Relaxed structures: R-3m LiPb(11-20) on P63/mmc Ru(0001)

4 cells of LiPb(11-20) on 11 of Ru(0001), with [1-10-1] along [5-4-10]; the film is strained by +2.5% and −3.6% in the plane and +0.6% along its normal. The learned potential PET-MAD placed the film on the substrate, for up to three pairs of terminations. DFT then relaxed up to 6 Å on each side of the interface, with the rest of the substrate held and the rest of the film rigid, and the same atoms of each slab alone.

The strained slab of R-3m LiPb(11-20) alone (20 Li and 20 Pb atoms), relaxed in r2SCAN+rVV10:
40
Lattice="-1.3496 7.0126 0 -9.4471 -2.3375 0 0 0 23.04" pbc="T T F"
Pb -7.598 -0.873 6.48
Pb -2.86 -0.043 6.478
Li -5.429 1.359 6.467
Pb -8.258 2.295 6.48
Li -0.978 2.4 6.473
Pb -3.549 3.802 6.482
Li -6.376 4.74 6.476
Li -1.381 6.035 6.468
Pb -5.233 -0.456 8.924
Pb -0.509 0.708 8.936
Pb -5.907 3.045 8.936
Pb -1.184 4.218 8.924
Li -3.208 1.879 8.954
Li -8.605 4.217 8.953
Li -7.937 0.708 9.091
Li -3.887 5.383 9.09
Pb -7.589 -1.042 11.53
Pb -2.866 0.127 11.53
Li -5.565 1.296 11.53
Pb -8.264 2.465 11.53
Li -0.842 2.465 11.53
Pb -3.541 3.633 11.53
Li -6.24 4.802 11.53
Li -1.516 5.971 11.53
Li -7.928 0.715 13.986
Li -3.205 1.884 13.986
Li -8.603 4.221 13.986
Li -3.88 5.39 13.986
Pb -5.229 -0.459 14.066
Pb -0.506 0.71 14.066
Pb -5.904 3.048 14.066
Pb -1.181 4.216 14.066
Pb -7.596 -1.037 16.506
Pb -2.872 0.131 16.506
Li -5.569 1.3 16.5
Pb -8.271 2.469 16.506
Li -0.846 2.469 16.5
Pb -3.547 3.638 16.506
Li -6.244 4.807 16.5
Li -1.521 5.975 16.5
